Relaxed structures: Pbcn Mo2C(010) on F-43m GaN(110)

3 cells of Mo2C(010) on 5 of GaN(110), with [100] along [001]; the film is strained by +1.8% and −4.8% in the plane and +1.9% along its normal. The learned potential PET-MAD placed the film on the substrate, for up to three pairs of terminations. DFT then relaxed up to 6 Å on each side of the interface, with the rest of the substrate held and the rest of the film rigid, and the same atoms of each slab alone.

The strained slab of Pbcn Mo2C(010) alone (24 C and 48 Mo atoms), relaxed in r2SCAN+rVV10:
72
Lattice="0 4.4965 0 -15.8976 0 0 0 0 24" pbc="T T F"
C -14.783 3.557 6.564
C -9.483 3.557 6.564
C -4.184 3.557 6.564
Mo -11.071 0.27 6.861
Mo -5.772 0.27 6.861
Mo -0.472 0.27 6.861
Mo -13.196 2.346 6.861
Mo -7.897 2.346 6.861
Mo -2.597 2.346 6.861
Mo -13.867 0.264 8.104
Mo -8.568 0.264 8.104
Mo -3.269 0.264 8.104
Mo -15.699 2.353 8.103
Mo -10.399 2.353 8.103
Mo -5.1 2.353 8.103
C -12.133 3.556 8.084
C -6.834 3.556 8.084
C -1.535 3.556 8.084
Mo -11.267 0.128 9.734
Mo -5.968 0.128 9.734
Mo -0.669 0.128 9.734
C -14.783 1.308 9.695
C -9.484 1.308 9.695
C -4.185 1.308 9.695
Mo -12.999 2.489 9.734
Mo -7.7 2.489 9.734
Mo -2.401 2.489 9.734
Mo -13.89 0.165 11.219
Mo -8.59 0.165 11.219
Mo -3.291 0.165 11.219
C -12.133 1.308 11.214
C -6.833 1.308 11.214
C -1.534 1.308 11.214
Mo -15.676 2.453 11.218
Mo -10.377 2.453 11.218
Mo -5.077 2.453 11.218
Mo -11.231 0.206 12.788
Mo -5.932 0.206 12.788
Mo -0.633 0.206 12.788
Mo -13.034 2.413 12.783
Mo -7.735 2.413 12.783
Mo -2.436 2.413 12.783
C -14.783 3.556 12.779
C -9.484 3.556 12.779
C -4.185 3.556 12.779
Mo -13.908 0.208 14.284
Mo -8.608 0.208 14.284
Mo -3.309 0.208 14.284
Mo -15.658 2.409 14.282
Mo -10.358 2.409 14.282
Mo -5.059 2.409 14.282
C -12.134 3.554 14.28
C -6.835 3.554 14.28
C -1.535 3.554 14.28
Mo -11.219 0.109 15.873
Mo -5.92 0.109 15.873
Mo -0.621 0.109 15.873
C -14.778 1.308 15.904
C -9.479 1.308 15.904
C -4.18 1.308 15.904
Mo -13.039 2.508 15.877
Mo -7.739 2.508 15.877
Mo -2.44 2.508 15.877
Mo -13.708 0.115 17.139
Mo -8.409 0.115 17.139
Mo -3.109 0.115 17.139
Mo -15.847 2.502 17.138
Mo -10.547 2.502 17.138
Mo -5.248 2.502 17.138
C -12.128 1.309 17.474
C -6.829 1.309 17.474
C -1.53 1.309 17.474

The interface (24 C, 60 Ga, 48 Mo and 60 N atoms), relaxed in r2SCAN+rVV10:
192
Lattice="0 4.4965 0 -15.8976 0 0 0 0 43.2" pbc="T T F"
N -15.895 3.362 6.52
N -12.715 3.362 6.52
N -9.536 3.362 6.52
N -6.356 3.362 6.52
N -3.177 3.362 6.52
Ga -14.306 2.466 6.748
Ga -11.126 2.466 6.748
Ga -7.947 2.466 6.748
Ga -4.767 2.466 6.748
Ga -1.588 2.466 6.748
Ga -15.896 0.015 8.078
Ga -12.716 0.015 8.078
Ga -9.537 0.015 8.078
Ga -6.357 0.015 8.078
Ga -3.177 0.015 8.078
N -14.306 1.116 8.118
N -11.127 1.116 8.118
N -7.947 1.116 8.118
N -4.768 1.116 8.118
N -1.588 1.116 8.118
Ga -14.307 2.258 9.73
Ga -11.127 2.258 9.73
Ga -7.948 2.258 9.73
Ga -4.768 2.258 9.73
Ga -1.589 2.258 9.73
N -12.717 3.382 9.703
N -9.538 3.382 9.703
N -6.358 3.382 9.703
N -3.179 3.382 9.703
N 0.001 3.382 9.703
Ga -12.718 0 11.296
Ga -9.539 0 11.296
Ga -6.359 0 11.296
Ga -3.179 0 11.296
Ga 0 0 11.296
N -14.308 1.124 11.296
N -11.128 1.124 11.296
N -7.949 1.124 11.296
N -4.769 1.124 11.296
N -1.59 1.124 11.296
Ga -14.308 2.248 12.885
Ga -11.128 2.248 12.885
Ga -7.949 2.248 12.885
Ga -4.769 2.248 12.885
Ga -1.59 2.248 12.885
N -12.718 3.372 12.885
N -9.539 3.372 12.885
N -6.359 3.372 12.885
N -3.179 3.372 12.885
N 0 3.372 12.885
Ga -12.718 0 14.475
Ga -9.539 0 14.475
Ga -6.359 0 14.475
Ga -3.179 0 14.475
Ga 0 0 14.475
N -14.308 1.124 14.475
N -11.128 1.124 14.475
N -7.949 1.124 14.475
N -4.769 1.124 14.475
N -1.59 1.124 14.475
Ga -14.308 2.248 16.065
Ga -11.128 2.248 16.065
Ga -7.949 2.248 16.065
Ga -4.769 2.248 16.065
Ga -1.59 2.248 16.065
N -12.718 3.372 16.065
N -9.539 3.372 16.065
N -6.359 3.372 16.065
N -3.179 3.372 16.065
N 0 3.372 16.065
Ga -12.718 0 17.655
Ga -9.539 0 17.655
Ga -6.359 0 17.655
Ga -3.179 0 17.655
Ga 0 0 17.655
N -14.308 1.124 17.655
N -11.128 1.124 17.655
N -7.949 1.124 17.655
N -4.769 1.124 17.655
N -1.59 1.124 17.655
Ga -14.303 2.259 19.22
Ga -4.77 2.254 19.224
Ga -1.595 2.254 19.242
N -12.704 3.368 19.245
N -6.369 3.357 19.205
N -3.178 3.372 19.233
N -0.003 3.367 19.211
Ga -11.119 2.234 19.283
Ga -7.967 2.243 19.262
N -9.549 3.381 19.271
Ga -12.709 0.003 20.823
Ga -6.376 0.01 20.757
Ga -3.164 0.005 20.811
Ga -0.029 0.024 20.765
N -14.309 1.105 20.775
N -4.759 1.104 20.784
N -1.604 1.152 20.844
N -11.13 1.13 20.928
N -7.963 1.12 20.858
Ga -9.536 4.473 20.901
Ga -14.376 2.254 22.323
Ga -4.725 2.268 22.332
N -6.331 3.313 22.253
N -0.046 3.362 22.282
N -12.765 3.371 22.416
N -3.165 3.416 22.419
Ga -7.902 2.184 22.529
Ga -1.611 2.243 22.489
N -9.529 3.322 22.499
Ga -11.149 2.249 22.574
Ga -6.128 4.417 23.764
N -14.533 1.282 23.93
Ga -15.89 4.408 23.884
Ga -13.163 4.461 23.935
Ga -3.28 0.075 23.996
N -7.775 0.95 24.035
N -4.751 1.312 23.979
N -1.566 1.088 24.104
Ga -9.406 4.429 24.112
N -11.006 1.242 24.323
Mo -15.454 2.453 25.757
Mo -5.095 2.533 25.808
C -13.726 3.491 25.797
C -3.313 3.523 25.762
Mo -10.394 2.408 25.905
C -8.731 3.51 25.902
Mo -1.456 0.034 25.978
Mo -11.871 4.465 26.009
Mo -6.977 0.079 26.055
C -5.91 1.312 27.327
C -0.59 1.32 27.308
Mo -14.754 0.081 27.411
Mo -2.389 2.425 27.401
Mo -4.198 0.112 27.453
C -11.214 1.282 27.472
Mo -12.98 2.396 27.498
Mo -7.691 2.447 27.489
Mo -9.471 0.116 27.603
Mo -12.151 0.097 28.94
Mo -6.813 0.129 28.934
Mo -1.523 0.121 28.882
C -3.275 1.278 28.927
Mo -15.625 2.429 28.858
Mo -5.011 2.448 28.86
C -13.907 1.251 28.953
C -8.555 1.293 29.011
Mo -10.315 2.439 28.972
Mo -14.786 0.158 30.484
Mo -9.482 0.183 30.533
Mo -4.171 0.174 30.485
Mo -12.991 2.363 30.514
Mo -7.657 2.393 30.516
Mo -2.374 2.387 30.478
C -11.239 3.521 30.516
C -5.905 3.516 30.489
C -0.632 3.519 30.475
Mo -12.123 0.174 32.001
Mo -6.824 0.174 32.001
Mo -1.525 0.174 32.001
Mo -15.622 2.381 32.003
Mo -10.323 2.381 32.003
Mo -5.024 2.381 32.003
C -13.872 3.525 32.013
C -8.573 3.525 32.013
C -3.274 3.525 32.013
Mo -14.781 0.138 33.564
Mo -9.482 0.138 33.564
Mo -4.183 0.138 33.564
C -11.224 1.277 33.551
C -5.925 1.277 33.551
C -0.626 1.277 33.551
Mo -12.966 2.417 33.565
Mo -7.667 2.417 33.565
Mo -2.368 2.417 33.565
Mo -12.129 0.126 35.068
Mo -6.83 0.126 35.068
Mo -1.53 0.126 35.068
C -13.875 1.275 35.106
C -8.576 1.275 35.106
C -3.276 1.275 35.106
Mo -15.619 2.427 35.069
Mo -10.319 2.427 35.069
Mo -5.02 2.427 35.069
Mo -12.956 2.571 36.463
Mo -7.657 2.571 36.463
Mo -2.357 2.571 36.463
Mo -14.794 4.478 36.465
Mo -9.495 4.478 36.465
Mo -4.195 4.478 36.465
C -11.224 3.524 36.725
C -5.924 3.524 36.725
C -0.625 3.524 36.725

The strained slab of Pbcn Mo2C(010) alone (24 C and 48 Mo atoms), relaxed in r2SCAN+rVV10:
72
Lattice="0 4.4965 0 -15.8976 0 0 0 0 24" pbc="T T F"
C -13.876 3.538 6.535
C -8.577 3.538 6.535
C -3.278 3.538 6.535
Mo -15.644 2.636 6.731
Mo -10.344 2.636 6.731
Mo -5.045 2.636 6.73
Mo -12.108 4.438 6.73
Mo -6.808 4.438 6.73
Mo -1.509 4.438 6.73
C -11.226 1.289 8.087
C -5.927 1.289 8.087
C -0.628 1.289 8.087
Mo -14.805 0.114 8.229
Mo -9.506 0.114 8.229
Mo -4.207 0.114 8.229
Mo -12.946 2.464 8.228
Mo -7.647 2.464 8.228
Mo -2.348 2.464 8.228
Mo -12.139 0.128 9.656
Mo -6.84 0.128 9.656
Mo -1.54 0.128 9.656
C -13.876 1.289 9.695
C -8.576 1.289 9.695
C -3.277 1.289 9.695
Mo -15.613 2.45 9.657
Mo -10.313 2.45 9.657
Mo -5.014 2.45 9.657
C -11.226 3.537 11.239
C -5.927 3.537 11.239
C -0.628 3.537 11.239
Mo -14.778 0.186 11.251
Mo -9.479 0.186 11.251
Mo -4.18 0.186 11.251
Mo -12.973 2.392 11.252
Mo -7.674 2.392 11.251
Mo -2.375 2.392 11.251
Mo -12.127 0.186 12.748
Mo -6.827 0.186 12.748
Mo -1.528 0.186 12.748
Mo -15.625 2.393 12.751
Mo -10.326 2.393 12.751
Mo -5.027 2.393 12.751
C -13.875 3.537 12.761
C -8.576 3.537 12.761
C -3.277 3.537 12.761
Mo -14.784 0.149 14.311
Mo -9.485 0.149 14.311
Mo -4.186 0.149 14.311
C -11.227 1.289 14.299
C -5.928 1.289 14.299
C -0.629 1.289 14.299
Mo -12.97 2.429 14.312
Mo -7.67 2.429 14.312
Mo -2.371 2.429 14.312
Mo -12.132 0.138 15.816
Mo -6.833 0.138 15.816
Mo -1.534 0.138 15.816
Mo -15.622 2.439 15.817
Mo -10.322 2.439 15.817
Mo -5.023 2.439 15.817
C -13.878 1.287 15.853
C -8.579 1.287 15.853
C -3.28 1.287 15.853
Mo -12.959 2.583 17.21
Mo -7.66 2.583 17.21
Mo -2.361 2.583 17.21
Mo -14.797 4.49 17.212
Mo -9.498 4.49 17.212
Mo -4.199 4.49 17.212
C -11.227 3.536 17.473
C -5.928 3.536 17.473
C -0.628 3.536 17.473
